Relaxed structures from a DFT study of the etch step *Hf + *OH + HCl(g) + H2O(g) → *Hf-Cl + H2O(g) + H2O(g) (HCl turning OH into H2O, with H2O as the proton's relay) on hydroxylated monoclinic HfO2(-111), with 2.3 terminal OH and 2.3 bridging OH per nm²

They can include metastable forms and reference structures, such as a clean host or a free molecule. Learned potentials proposed many of the starting structures, and made any amorphous part.

A slab (ClH15Hf36O79), relaxed in r2SCAN+rVV10 with the first 45 atoms held:
131
Lattice="11.8704 0 0 -4.9449 11.0328 0 0 0 27.5" pbc="T T F"
H 5.751 0.775 6.004
H 0.148 4.439 6
H 6.411 8.122 6.001
O 6.536 0.742 6.556
O 0.933 4.409 6.553
O 7.196 8.091 6.554
H 7.313 2.317 6.789
H 1.708 5.995 6.787
H -3.897 9.674 6.787
O 7.827 3.063 7.194
O 2.221 6.74 7.193
O -3.384 10.418 7.194
O 10.59 0.437 7.717
O 4.985 4.115 7.717
O -0.62 7.793 7.717
O 4.18 0.523 7.891
O -1.425 4.201 7.891
O 4.84 7.878 7.891
O 1.743 1.992 8.309
Hf 9.5 2.307 8.263
O 8.008 5.67 8.308
Hf 3.895 5.984 8.263
O 2.403 9.348 8.307
Hf -1.71 9.662 8.263
Hf 6.26 0.164 8.485
O 8.253 0.694 8.528
Hf 3.756 2.563 8.468
Hf 0.655 3.841 8.484
O 2.648 4.372 8.528
Hf -1.849 6.241 8.467
Hf 6.92 7.519 8.484
O -2.957 8.05 8.527
Hf 4.416 9.918 8.467
Hf 0.508 0.409 8.787
Hf 6.774 4.087 8.787
Hf 1.168 7.764 8.787
O 5.817 2.115 9.188
O 0.213 5.793 9.187
O 6.478 9.47 9.187
O -0.555 2.245 9.378
O 5.71 5.923 9.378
O 0.105 9.6 9.378
O 8.502 3.201 9.728
O 2.897 6.879 9.728
O -2.708 10.556 9.728
O 3.697 2.777 10.434
O -1.899 6.452 10.435
O 4.363 10.127 10.435
O 6.619 0.152 10.784
O 1.013 3.829 10.789
O 7.273 7.506 10.796
O 0.207 0.3 10.94
O 6.467 3.981 10.941
O 0.864 7.651 10.942
Hf 5.492 1.978 11.288
Hf -0.111 5.653 11.293
Hf 6.148 9.336 11.306
Hf -0.267 2.28 11.545
Hf 0.395 9.636 11.537
O 4.219 0.412 11.585
O -1.38 4.089 11.595
Hf 5.994 5.961 11.573
O 4.881 7.768 11.613
O 9.634 1.687 11.689
Hf 8.508 3.502 11.747
O 4.015 5.356 11.687
O -1.578 9.025 11.695
Hf -2.696 10.842 11.749
Hf 2.91 7.17 11.752
Hf 8.372 0.126 11.987
Hf 2.751 3.796 11.996
Hf -2.852 7.465 11.99
O 8.037 5.476 12.346
O 2.433 9.151 12.343
O 1.772 1.788 12.353
O 7.235 1.961 12.497
O 1.627 5.63 12.523
O -3.973 9.304 12.512
O 4.532 2.987 12.839
O -1.067 6.618 12.867
O 5.214 10.354 12.861
O -0.248 2.598 13.579
O 5.992 6.221 13.602
O 0.386 9.944 13.555
O 8.815 3.536 13.907
O 3.228 7.198 13.928
O -2.389 10.882 13.917
O 8.037 0.013 14.069
O 2.395 3.657 14.11
O -3.173 7.342 14.085
Hf 1.49 1.67 14.491
Hf 7.727 5.363 14.501
Hf 2.126 9.06 14.473
O 5.606 1.384 14.757
Hf 7.596 1.937 14.802
Hf 4.5 3.196 14.796
Hf 2.034 5.652 14.798
Hf -1.098 6.892 14.82
O 6.259 8.755 14.811
Hf -3.614 9.279 14.804
Hf 5.153 10.595 14.846
O 0.893 7.48 14.865
O 0.256 0.099 14.96
Hf -1.268 3.484 15.031
O 6.518 3.764 15.001
O 0.058 5.079 14.954
Hf -0.589 10.823 15.041
Hf 5.001 7.185 15.115
O 4.075 5.158 15.329
O 9.674 1.61 15.391
O -1.528 8.919 15.401
O 3.893 9.056 15.496
O 3.256 1.658 15.59
O -2.336 5.334 15.558
O 0.379 2.613 16.137
O 6.742 6.367 16.108
O 1.087 10.058 16.091
H 7.261 7.118 16.5
H 1.609 10.811 16.482
O 7.335 1.309 16.724
H 0.882 3.211 16.697
O -3.844 8.67 16.737
O 2.05 5.954 16.874
H 8.137 1.214 17.246
H 3.401 6.772 17.247
H -3.027 8.625 17.241
O 4.355 7.14 17.302
H 2.391 5.193 17.356
H 4.896 6.436 17.683
H 4.78 9.265 17.703
Cl 5.332 10.438 17.773

A slab (ClH11Hf36O77), relaxed in r2SCAN+rVV10 with the first 45 atoms held:
125
Lattice="11.8704 0 0 -4.9449 11.0328 0 0 0 27.5" pbc="T T F"
H 5.751 0.775 6.004
H 0.148 4.439 6
H 6.411 8.122 6.001
O 6.536 0.742 6.556
O 0.933 4.409 6.553
O 7.196 8.091 6.554
H 7.313 2.317 6.789
H 1.708 5.995 6.787
H -3.897 9.674 6.787
O 7.827 3.063 7.194
O 2.221 6.74 7.193
O -3.384 10.418 7.194
O 10.59 0.437 7.717
O 4.985 4.115 7.717
O -0.62 7.793 7.717
O 4.18 0.523 7.891
O -1.425 4.201 7.891
O 4.84 7.878 7.891
O 1.743 1.992 8.309
Hf 9.5 2.307 8.263
O 8.008 5.67 8.308
Hf 3.895 5.984 8.263
O 2.403 9.348 8.307
Hf -1.71 9.662 8.263
Hf 6.26 0.164 8.485
O 8.253 0.694 8.528
Hf 3.756 2.563 8.468
Hf 0.655 3.841 8.484
O 2.648 4.372 8.528
Hf -1.849 6.241 8.467
Hf 6.92 7.519 8.484
O -2.957 8.05 8.527
Hf 4.416 9.918 8.467
Hf 0.508 0.409 8.787
Hf 6.774 4.087 8.787
Hf 1.168 7.764 8.787
O 5.817 2.115 9.188
O 0.213 5.793 9.187
O 6.478 9.47 9.187
O -0.555 2.245 9.378
O 5.71 5.923 9.378
O 0.105 9.6 9.378
O 8.502 3.201 9.728
O 2.897 6.879 9.728
O -2.708 10.556 9.728
O 3.706 2.782 10.428
O -1.909 6.453 10.433
O 4.371 10.136 10.438
O 6.62 0.143 10.796
O 1.01 3.835 10.775
O 7.284 7.521 10.8
O 6.471 3.98 10.936
O 0.86 7.662 10.943
O 0.205 0.293 10.951
Hf 5.498 1.979 11.291
Hf -0.11 5.653 11.284
Hf 6.149 9.334 11.294
Hf -0.262 2.284 11.547
Hf 5.996 5.963 11.545
O 4.221 0.418 11.569
O -1.387 4.085 11.578
O 4.88 7.766 11.563
Hf 0.381 9.642 11.583
O 9.642 1.658 11.722
O 4.034 5.37 11.705
O -1.598 9.04 11.699
Hf -2.689 10.876 11.745
Hf 8.516 3.483 11.752
Hf 2.902 7.184 11.756
Hf 8.355 0.103 11.999
Hf 2.757 3.809 11.973
Hf -2.846 7.466 11.995
O 1.777 1.82 12.333
O 8.026 5.459 12.351
O 2.415 9.153 12.367
O 7.239 1.947 12.502
O 1.629 5.641 12.492
O -3.972 9.317 12.56
O 4.554 2.998 12.831
O -1.077 6.646 12.837
O 5.172 10.231 12.885
O -0.244 2.629 13.558
O 6.029 6.343 13.583
O 0.379 9.953 13.611
O 8.824 3.521 13.918
O 3.222 7.215 13.916
O -2.339 10.943 13.883
O 2.448 3.703 14.061
O -3.224 7.328 14.098
O 3.093 11.026 14.096
Hf 1.495 1.723 14.499
Hf 7.764 5.354 14.491
Hf 2.11 9.057 14.515
O 0.213 0.146 14.684
Hf -3.549 9.364 14.704
O 5.597 1.396 14.786
Hf 7.588 1.923 14.812
Hf 4.514 3.24 14.788
O 0.016 5.065 14.771
Hf 2.004 5.622 14.81
Hf -1.101 6.865 14.792
Hf 5.172 10.588 14.831
O 6.52 3.783 14.946
Hf -1.241 3.472 15.042
O 0.914 7.451 14.99
Hf 5.017 7.168 15.066
Hf -0.647 10.857 15.149
O -1.527 8.834 15.195
O 6.397 8.805 15.165
O 9.691 1.558 15.404
O 4.092 5.296 15.41
O 3.291 1.761 15.534
O 3.935 9.01 15.546
O -2.345 5.331 15.579
O 0.427 2.694 16.096
O 6.664 6.268 16.137
O 1.074 10.064 16.13
H 0.951 3.427 16.515
H 1.589 10.8 16.546
O 7.336 1.373 16.748
O 1.743 4.996 16.726
H 7.175 6.825 16.732
Cl -2.899 10.458 16.966
H 8.126 1.342 17.293
H 2.529 4.955 17.277

A slab (ClH11Hf36O77), relaxed in r2SCAN+rVV10 with the first 45 atoms held:
125
Lattice="11.8704 0 0 -4.9449 11.0328 0 0 0 27.5" pbc="T T F"
H 5.751 0.775 6.004
H 0.148 4.439 6
H 6.411 8.122 6.001
O 6.536 0.742 6.556
O 0.933 4.409 6.553
O 7.196 8.091 6.554
H 7.313 2.317 6.789
H 1.708 5.995 6.787
H -3.897 9.674 6.787
O 7.827 3.063 7.194
O 2.221 6.74 7.193
O -3.384 10.418 7.194
O 10.59 0.437 7.717
O 4.985 4.115 7.717
O -0.62 7.793 7.717
O 4.18 0.523 7.891
O -1.425 4.201 7.891
O 4.84 7.878 7.891
O 1.743 1.992 8.309
Hf 9.5 2.307 8.263
O 8.008 5.67 8.308
Hf 3.895 5.984 8.263
O 2.403 9.348 8.307
Hf -1.71 9.662 8.263
Hf 6.26 0.164 8.485
O 8.253 0.694 8.528
Hf 3.756 2.563 8.468
Hf 0.655 3.841 8.484
O 2.648 4.372 8.528
Hf -1.849 6.241 8.467
Hf 6.92 7.519 8.484
O -2.957 8.05 8.527
Hf 4.416 9.918 8.467
Hf 0.508 0.409 8.787
Hf 6.774 4.087 8.787
Hf 1.168 7.764 8.787
O 5.817 2.115 9.188
O 0.213 5.793 9.187
O 6.478 9.47 9.187
O -0.555 2.245 9.378
O 5.71 5.923 9.378
O 0.105 9.6 9.378
O 8.502 3.201 9.728
O 2.897 6.879 9.728
O -2.708 10.556 9.728
O 3.703 2.752 10.433
O -1.905 6.438 10.44
O 4.357 10.126 10.429
O 6.613 0.153 10.783
O 1.007 3.845 10.804
O 7.276 7.494 10.794
O 0.199 0.305 10.946
O 6.467 3.977 10.939
O 0.864 7.644 10.939
Hf 5.504 1.97 11.297
Hf -0.13 5.656 11.287
Hf 6.158 9.341 11.29
Hf 0.39 9.631 11.545
O 4.229 0.409 11.62
Hf -0.273 2.292 11.611
O -1.388 4.095 11.611
Hf 5.991 5.948 11.555
O 4.888 7.767 11.589
O 9.634 1.689 11.709
O 3.999 5.358 11.672
Hf 2.924 7.202 11.727
O -1.582 9.021 11.675
Hf -2.701 10.844 11.75
Hf 8.516 3.498 11.769
Hf 8.36 0.123 11.983
Hf 2.769 3.766 11.964
Hf -2.853 7.472 11.993
O 1.774 1.786 12.337
O 2.423 9.159 12.328
O 8.017 5.471 12.368
O 7.245 1.959 12.5
O 1.624 5.637 12.543
O -3.975 9.308 12.489
O 4.556 3.001 12.843
O 5.194 10.343 12.831
O -1.034 6.645 12.88
O -0.232 2.628 13.637
O 5.924 6.169 13.595
O 0.366 9.861 13.576
O 3.22 7.232 13.864
O -2.406 10.863 13.914
O 8.802 3.546 13.983
O 2.439 3.65 14.059
O -3.195 7.358 14.059
O 3.045 10.992 14.064
Hf 1.46 1.662 14.493
Hf 7.721 5.36 14.516
Hf 2.138 9.057 14.501
Hf 1.989 5.631 14.602
O 5.589 1.387 14.706
O 6.247 8.71 14.721
Hf 7.606 1.925 14.811
Hf 4.487 3.188 14.811
Hf -1.097 6.923 14.839
Hf -3.63 9.267 14.809
Hf 5.143 10.557 14.793
O 0.239 0.06 14.977
O 6.47 3.777 15.011
O 0.95 7.449 15.013
Hf -0.597 10.825 15.034
O 0.087 5.102 15.071
Hf 4.988 7.153 15.061
O 9.678 1.495 15.238
Hf -1.297 3.501 15.255
O -1.548 8.917 15.423
O 3.852 5.284 15.486
O -2.343 5.435 15.492
O 3.272 1.643 15.562
O 3.915 9.004 15.576
O 0.519 2.623 16.084
O 6.649 6.38 16.106
O 1.084 10.077 16.09
H 7.165 7.119 16.525
H 1.606 10.81 16.512
O 7.322 1.337 16.711
O 7.942 8.681 16.73
H 0.45 2.318 16.992
H 8.043 1.503 17.331
H -3.161 8.636 17.306
Cl 9.908 3.349 17.627

A slab (ClH11Hf36O77), relaxed in r2SCAN+rVV10 with the first 45 atoms held:
125
Lattice="11.8704 0 0 -4.9449 11.0328 0 0 0 27.5" pbc="T T F"
H 5.75 0.78 6
H 0.15 4.44 6
H 6.41 8.12 6
O 6.54 0.74 6.56
O 0.93 4.41 6.55
O 7.2 8.09 6.55
H 7.31 2.32 6.79
H 1.71 6 6.79
H -3.9 9.67 6.79
O 7.83 3.06 7.19
O 2.22 6.74 7.19
O -3.38 10.42 7.19
O 10.59 0.44 7.72
O 4.99 4.11 7.72
O -0.62 7.79 7.72
O 4.18 0.52 7.89
O -1.43 4.2 7.89
O 4.84 7.88 7.89
O 1.74 1.99 8.31
Hf 9.5 2.31 8.26
O 8.01 5.67 8.31
Hf 3.9 5.98 8.26
O 2.4 9.35 8.31
Hf -1.71 9.66 8.26
Hf 6.26 0.16 8.48
O 8.25 0.69 8.53
Hf 3.76 2.56 8.47
Hf 0.65 3.84 8.48
O 2.65 4.37 8.53
Hf -1.85 6.24 8.47
Hf 6.92 7.52 8.48
O -2.96 8.05 8.53
Hf 4.42 9.92 8.47
Hf 0.51 0.41 8.79
Hf 6.77 4.09 8.79
Hf 1.17 7.76 8.79
O 5.82 2.12 9.19
O 0.21 5.79 9.19
O 6.48 9.47 9.19
O -0.56 2.25 9.38
O 5.71 5.92 9.38
O 0.1 9.6 9.38
O 8.5 3.2 9.73
O 2.9 6.88 9.73
O -2.71 10.56 9.73
O 3.699 2.766 10.434
O -1.907 6.45 10.438
O 4.362 10.12 10.437
O 6.613 0.145 10.788
O 1.007 3.828 10.786
O 7.276 7.508 10.796
O 0.204 0.297 10.943
O 6.471 3.979 10.942
O 0.863 7.653 10.94
Hf 5.493 1.977 11.298
Hf -0.116 5.654 11.3
Hf 6.15 9.332 11.301
Hf -0.268 2.279 11.548
Hf 0.391 9.631 11.549
O 4.223 0.413 11.611
O -1.383 4.09 11.611
Hf 5.999 5.955 11.553
O 4.886 7.767 11.619
O 9.628 1.677 11.683
O 4.023 5.36 11.681
O -1.589 9.037 11.685
Hf 8.512 3.491 11.752
Hf 2.906 7.172 11.754
Hf -2.696 10.856 11.75
Hf 8.359 0.115 11.989
Hf 2.755 3.798 11.985
Hf -2.849 7.47 11.997
O 1.771 1.799 12.351
O 8.038 5.469 12.359
O 2.43 9.146 12.356
O 7.237 1.947 12.502
O 1.63 5.63 12.503
O -3.971 9.31 12.528
O 4.549 3.006 12.845
O -1.065 6.676 12.855
O 5.205 10.347 12.852
O -0.274 2.554 13.573
O 5.991 6.215 13.584
O 0.391 9.907 13.577
O 8.806 3.519 13.922
O 3.201 7.201 13.924
O -2.403 10.893 13.917
O 2.426 3.663 14.08
O -3.2 7.332 14.105
O 3.087 11.01 14.086
Hf 1.474 1.694 14.508
Hf 7.742 5.345 14.51
Hf 2.13 9.035 14.514
O 5.598 1.389 14.738
O -0.009 5.067 14.748
Hf 7.592 1.92 14.81
Hf 4.496 3.213 14.81
Hf 1.984 5.604 14.812
Hf -1.116 6.886 14.82
O 6.277 8.74 14.766
Hf -3.604 9.307 14.772
Hf 5.157 10.564 14.816
O 0.239 0.103 14.94
Hf -1.256 3.466 15.043
O 6.509 3.764 14.994
Hf 5.006 7.147 15.04
O 0.901 7.45 15
Hf -0.595 10.826 15.045
O -1.553 8.914 15.33
O 9.67 1.56 15.401
O 4.059 5.245 15.4
O 3.267 1.668 15.567
O -2.346 5.331 15.576
O 3.928 9.012 15.57
O 0.421 2.707 16.097
O 6.661 6.334 16.112
O 1.077 10.064 16.1
H 0.935 3.452 16.51
H 1.59 10.808 16.512
H 7.163 6.977 16.648
O 7.306 1.332 16.731
O 1.701 5.007 16.732
Cl -3.872 9.003 17.227
H 8.078 1.298 17.301
H 2.475 4.975 17.3

A slab (ClH11Hf36O77), relaxed in r2SCAN+rVV10 with the first 45 atoms held:
125
Lattice="11.8704 0 0 -4.9449 11.0328 0 0 0 27.5" pbc="T T F"
H 5.751 0.775 6.004
H 0.148 4.439 6
H 6.411 8.122 6.001
O 6.536 0.742 6.556
O 0.933 4.409 6.553
O 7.196 8.091 6.554
H 7.313 2.317 6.789
H 1.708 5.995 6.787
H -3.897 9.674 6.787
O 7.827 3.063 7.194
O 2.221 6.74 7.193
O -3.384 10.418 7.194
O 10.59 0.437 7.717
O 4.985 4.115 7.717
O -0.62 7.793 7.717
O 4.18 0.523 7.891
O -1.425 4.201 7.891
O 4.84 7.878 7.891
O 1.743 1.992 8.309
Hf 9.5 2.307 8.263
O 8.008 5.67 8.308
Hf 3.895 5.984 8.263
O 2.403 9.348 8.307
Hf -1.71 9.662 8.263
Hf 6.26 0.164 8.485
O 8.253 0.694 8.528
Hf 3.756 2.563 8.468
Hf 0.655 3.841 8.484
O 2.648 4.372 8.528
Hf -1.849 6.241 8.467
Hf 6.92 7.519 8.484
O -2.957 8.05 8.527
Hf 4.416 9.918 8.467
Hf 0.508 0.409 8.787
Hf 6.774 4.087 8.787
Hf 1.168 7.764 8.787
O 5.817 2.115 9.188
O 0.213 5.793 9.187
O 6.478 9.47 9.187
O -0.555 2.245 9.378
O 5.71 5.923 9.378
O 0.105 9.6 9.378
O 8.502 3.201 9.728
O 2.897 6.879 9.728
O -2.708 10.556 9.728
O 3.701 2.766 10.43
O -1.906 6.462 10.449
O 4.368 10.127 10.433
O 6.614 0.153 10.772
O 1.003 3.852 10.801
O 7.292 7.499 10.816
O 0.202 0.293 10.941
O 6.466 3.98 10.939
O 0.87 7.655 10.948
Hf 5.496 1.971 11.294
Hf -0.161 5.68 11.33
Hf 6.174 9.332 11.298
Hf -0.27 2.289 11.537
Hf 0.394 9.637 11.544
O 4.217 0.415 11.595
O -1.399 4.085 11.588
Hf 6.001 5.96 11.554
O 4.891 7.774 11.584
O 9.632 1.682 11.689
O 4.005 5.366 11.674
Hf 2.927 7.208 11.729
O -1.572 9.027 11.712
Hf 8.501 3.491 11.758
Hf -2.699 10.839 11.752
Hf 8.364 0.122 11.978
Hf 2.765 3.78 11.956
Hf -2.81 7.447 12.067
O 1.758 1.796 12.325
O 2.435 9.174 12.336
O 8.015 5.465 12.38
O 7.225 1.941 12.492
O 1.637 5.642 12.536
O -3.962 9.295 12.53
O 4.541 3.002 12.85
O 5.212 10.353 12.849
O -1.065 6.593 12.938
O -0.245 2.63 13.57
O 5.924 6.196 13.593
O 0.414 9.964 13.557
O 8.783 3.476 13.909
O 3.237 7.253 13.864
O -2.428 10.933 13.904
O 8.046 0.008 14.084
O 2.411 3.652 14.06
O -3.199 7.315 14.157
Hf 1.478 1.687 14.479
Hf 7.722 5.354 14.517
Hf 2.128 9.071 14.499
Hf 1.974 5.656 14.591
O 5.583 1.428 14.742
Hf 7.574 1.937 14.818
Hf 4.47 3.221 14.816
O 6.235 8.748 14.761
Hf -3.619 9.285 14.816
Hf 5.148 10.568 14.811
O 0.936 7.464 14.914
O 0.237 0.097 15.011
O 6.469 3.791 15.02
O 0.105 5.057 15.041
Hf -0.607 10.844 15.021
Hf -1.274 3.465 15.056
Hf -1.116 6.905 15.089
Hf 4.989 7.165 15.063
O -1.548 8.991 15.287
O 9.677 1.582 15.439
O 9.5 5.232 15.511
O 3.852 5.287 15.468
O 3.252 1.679 15.568
O 3.907 9.033 15.579
O 0.379 2.603 16.128
O 6.654 6.389 16.103
O 1.068 10.085 16.076
H 7.181 7.132 16.509
H 1.578 10.815 16.515
O 7.297 1.35 16.736
O -3.848 8.663 16.722
H 0.18 1.932 16.789
H -3.056 8.469 17.241
H 8.059 1.328 17.321
Cl -0.926 7.004 17.536

A slab (ClH15Hf36O79), relaxed in r2SCAN+rVV10 with the first 45 atoms held:
131
Lattice="11.8704 0 0 -4.9449 11.0328 0 0 0 25" pbc="T T F"
H 5.751 0.775 6.004
H 0.148 4.439 6
H 6.411 8.122 6.001
O 6.536 0.742 6.556
O 0.933 4.409 6.553
O 7.196 8.091 6.554
H 7.313 2.317 6.789
H 1.708 5.995 6.787
H -3.897 9.674 6.787
O 7.827 3.063 7.194
O 2.221 6.74 7.193
O -3.384 10.418 7.194
O 10.59 0.437 7.717
O 4.985 4.115 7.717
O -0.62 7.793 7.717
O 4.18 0.523 7.891
O -1.425 4.201 7.891
O 4.84 7.878 7.891
O 1.743 1.992 8.309
Hf 9.5 2.307 8.263
O 8.008 5.67 8.308
Hf 3.895 5.984 8.263
O 2.403 9.348 8.307
Hf -1.71 9.662 8.263
Hf 6.26 0.164 8.485
O 8.253 0.694 8.528
Hf 3.756 2.563 8.468
Hf 0.655 3.841 8.484
O 2.648 4.372 8.528
Hf -1.849 6.241 8.467
Hf 6.92 7.519 8.484
O -2.957 8.05 8.527
Hf 4.416 9.918 8.467
Hf 0.508 0.409 8.787
Hf 6.774 4.087 8.787
Hf 1.168 7.764 8.787
O 5.817 2.115 9.188
O 0.213 5.793 9.187
O 6.478 9.47 9.187
O -0.555 2.245 9.378
O 5.71 5.923 9.378
O 0.105 9.6 9.378
O 8.502 3.201 9.729
O 2.897 6.879 9.728
O -2.708 10.556 9.728
O 3.697 2.777 10.434
O -1.899 6.452 10.435
O 4.364 10.127 10.435
O 6.619 0.152 10.784
O 1.013 3.829 10.789
O 7.273 7.506 10.796
O 0.207 0.3 10.94
O 6.467 3.981 10.941
O 0.864 7.651 10.942
Hf 5.492 1.978 11.288
Hf -0.111 5.653 11.293
Hf 6.148 9.336 11.306
Hf -0.267 2.28 11.545
Hf 0.395 9.636 11.537
O 4.219 0.412 11.585
O -1.38 4.089 11.595
Hf 5.994 5.961 11.573
O 4.881 7.768 11.613
O 9.634 1.687 11.689
Hf 8.508 3.502 11.747
O 4.015 5.356 11.687
O -1.578 9.025 11.695
Hf -2.696 10.842 11.749
Hf 2.91 7.17 11.752
Hf 8.372 0.126 11.987
Hf 2.751 3.796 11.996
Hf -2.852 7.465 11.99
O 8.037 5.476 12.346
O 2.434 9.151 12.343
O 1.772 1.788 12.353
O 7.235 1.962 12.497
O 1.627 5.63 12.523
O -3.973 9.304 12.512
O 4.532 2.987 12.839
O -1.067 6.618 12.867
O 5.214 10.354 12.861
O -0.248 2.598 13.579
O 5.992 6.221 13.602
O 0.386 9.945 13.555
O 8.815 3.536 13.907
O 3.228 7.198 13.928
O -2.389 10.882 13.917
O 8.037 0.013 14.069
O 2.395 3.657 14.11
O -3.173 7.342 14.085
Hf 1.49 1.67 14.491
Hf 7.727 5.363 14.501
Hf 2.126 9.06 14.473
O 5.606 1.385 14.758
Hf 7.596 1.937 14.802
Hf 4.5 3.196 14.796
Hf 2.034 5.652 14.798
Hf -1.098 6.892 14.821
O 6.259 8.755 14.811
Hf -3.614 9.279 14.804
Hf 5.153 10.595 14.846
O 0.893 7.48 14.863
O 0.256 0.099 14.959
Hf -1.268 3.484 15.031
O 6.518 3.764 15.001
O 0.058 5.079 14.956
Hf -0.589 10.823 15.041
Hf 5.001 7.185 15.116
O 4.075 5.158 15.329
O 9.674 1.611 15.391
O -1.527 8.919 15.401
O 3.893 9.056 15.496
O 3.256 1.658 15.59
O -2.336 5.334 15.558
O 0.379 2.612 16.137
O 6.742 6.367 16.108
O 1.087 10.058 16.091
H 7.262 7.118 16.5
H 1.609 10.811 16.482
O 7.335 1.309 16.724
H 0.883 3.208 16.699
O -3.844 8.67 16.737
O 2.05 5.96 16.873
H 8.137 1.213 17.246
H 3.401 6.773 17.246
H -3.026 8.625 17.241
O 4.355 7.141 17.302
H 2.385 5.199 17.36
H 4.896 6.437 17.684
H 4.78 9.264 17.702
Cl 5.332 10.437 17.773

A slab (ClH11Hf36O77), relaxed in r2SCAN+rVV10 with the first 45 atoms held:
125
Lattice="11.8704 0 0 -4.9449 11.0328 0 0 0 25" pbc="T T F"
H 5.751 0.775 6.004
H 0.148 4.439 6
H 6.411 8.122 6.001
O 6.536 0.742 6.556
O 0.933 4.409 6.553
O 7.196 8.091 6.554
H 7.313 2.317 6.789
H 1.708 5.995 6.787
H -3.897 9.674 6.787
O 7.827 3.063 7.194
O 2.221 6.74 7.193
O -3.384 10.418 7.194
O 10.59 0.437 7.717
O 4.985 4.115 7.717
O -0.62 7.793 7.717
O 4.18 0.523 7.891
O -1.425 4.201 7.891
O 4.84 7.878 7.891
O 1.743 1.992 8.309
Hf 9.5 2.307 8.263
O 8.008 5.67 8.308
Hf 3.895 5.984 8.263
O 2.403 9.348 8.307
Hf -1.71 9.662 8.263
Hf 6.26 0.164 8.485
O 8.253 0.694 8.528
Hf 3.756 2.563 8.468
Hf 0.655 3.841 8.484
O 2.648 4.372 8.528
Hf -1.849 6.241 8.467
Hf 6.92 7.519 8.484
O -2.957 8.05 8.527
Hf 4.416 9.918 8.467
Hf 0.508 0.409 8.787
Hf 6.774 4.087 8.787
Hf 1.168 7.764 8.787
O 5.817 2.115 9.188
O 0.213 5.793 9.187
O 6.478 9.47 9.187
O -0.555 2.245 9.378
O 5.71 5.923 9.378
O 0.105 9.6 9.378
O 8.502 3.201 9.729
O 2.897 6.879 9.728
O -2.708 10.556 9.728
O 3.706 2.782 10.428
O -1.909 6.453 10.433
O 4.371 10.136 10.438
O 6.62 0.143 10.796
O 1.01 3.835 10.775
O 7.284 7.521 10.8
O 6.471 3.98 10.936
O 0.86 7.662 10.943
O 0.205 0.293 10.951
Hf 5.498 1.979 11.291
Hf -0.11 5.653 11.284
Hf 6.149 9.334 11.294
Hf -0.262 2.284 11.547
Hf 5.996 5.963 11.545
O 4.221 0.418 11.569
O -1.387 4.085 11.578
O 4.88 7.766 11.563
Hf 0.381 9.642 11.583
O 9.642 1.658 11.722
O 4.034 5.37 11.705
O -1.598 9.04 11.699
Hf -2.689 10.876 11.745
Hf 8.516 3.483 11.752
Hf 2.902 7.184 11.756
Hf 8.355 0.103 11.999
Hf 2.757 3.809 11.973
Hf -2.846 7.466 11.995
O 1.777 1.82 12.333
O 8.027 5.459 12.351
O 2.415 9.153 12.367
O 7.239 1.947 12.502
O 1.629 5.641 12.492
O -3.972 9.317 12.56
O 4.554 2.998 12.831
O -1.077 6.646 12.837
O 5.172 10.231 12.885
O -0.244 2.629 13.558
O 6.029 6.343 13.583
O 0.379 9.953 13.611
O 8.824 3.521 13.918
O 3.222 7.215 13.916
O -2.339 10.943 13.883
O 2.448 3.703 14.061
O -3.224 7.328 14.098
O 3.093 11.026 14.096
Hf 1.495 1.723 14.499
Hf 7.764 5.354 14.491
Hf 2.11 9.057 14.515
O 0.213 0.146 14.684
Hf -3.549 9.364 14.704
O 5.597 1.396 14.786
Hf 7.588 1.923 14.812
Hf 4.514 3.24 14.788
O 0.016 5.065 14.771
Hf 2.004 5.622 14.81
Hf -1.101 6.865 14.792
Hf 5.172 10.588 14.831
O 6.52 3.783 14.946
Hf -1.241 3.472 15.042
O 0.914 7.451 14.99
Hf 5.017 7.168 15.066
Hf -0.647 10.857 15.149
O -1.527 8.834 15.194
O 6.397 8.805 15.165
O 9.691 1.558 15.404
O 4.092 5.296 15.41
O 3.291 1.761 15.534
O 3.935 9.01 15.546
O -2.345 5.331 15.579
O 0.427 2.694 16.096
O 6.664 6.268 16.137
O 1.074 10.064 16.13
H 0.951 3.427 16.515
H 1.589 10.8 16.546
O 7.336 1.373 16.748
O 1.743 4.996 16.726
H 7.175 6.825 16.732
Cl -2.899 10.458 16.966
H 8.126 1.342 17.293
H 2.529 4.955 17.277
